Relaxed crystal structures

LiOs2Ir2 (P63/mmc), relaxed in r2SCAN:
{"group": "P6_3/mmc", "cell": {"a": 2.72, "c": 21.759}, "sites": [["Os", "4f", "1/3", "2/3", 0.0478], ["Ir", "4f", "1/3", "2/3", 0.6483], ["Li", "2c", "1/3", "2/3", 0.25]]}

LiLu2Os3 (P63/mmc), no spin, relaxed in r2SCAN:
{"group": "P6_3/mmc", "cell": {"a": 5.206, "c": 8.694}, "sites": [["Lu", "4f", "1/3", "2/3", 0.0709], ["Li", "2a", 0, 0, 0], ["Os", "6h", 0.8319, 0.6638, 0.25]]}

Li2Os2B (P63/mmc), relaxed in r2SCAN:
{"group": "P6_3/mmc", "cell": {"a": 2.753, "c": 20.138}, "sites": [["Os", "4f", "1/3", "2/3", 0.1752], ["Li", "4f", "1/3", "2/3", 0.5671], ["B", "2d", "1/3", "2/3", 0.75]]}

CaOsB (P63/mmc), relaxed in r2SCAN:
{"group": "P6_3/mmc", "cell": {"a": 3.588, "c": 8.972}, "sites": [["Ca", "2a", 0, 0, 0], ["Os", "2c", "1/3", "2/3", 0.25], ["B", "2d", "1/3", "2/3", 0.75]]}

Lu2ReOs3 (P63/mmc), no spin, relaxed in r2SCAN:
{"group": "P6_3/mmc", "cell": {"a": 5.352, "c": 8.433}, "sites": [["Lu", "4f", "1/3", "2/3", 0.065], ["Re", "2a", 0, 0, 0], ["Os", "6h", 0.8266, 0.6532, 0.25]]}
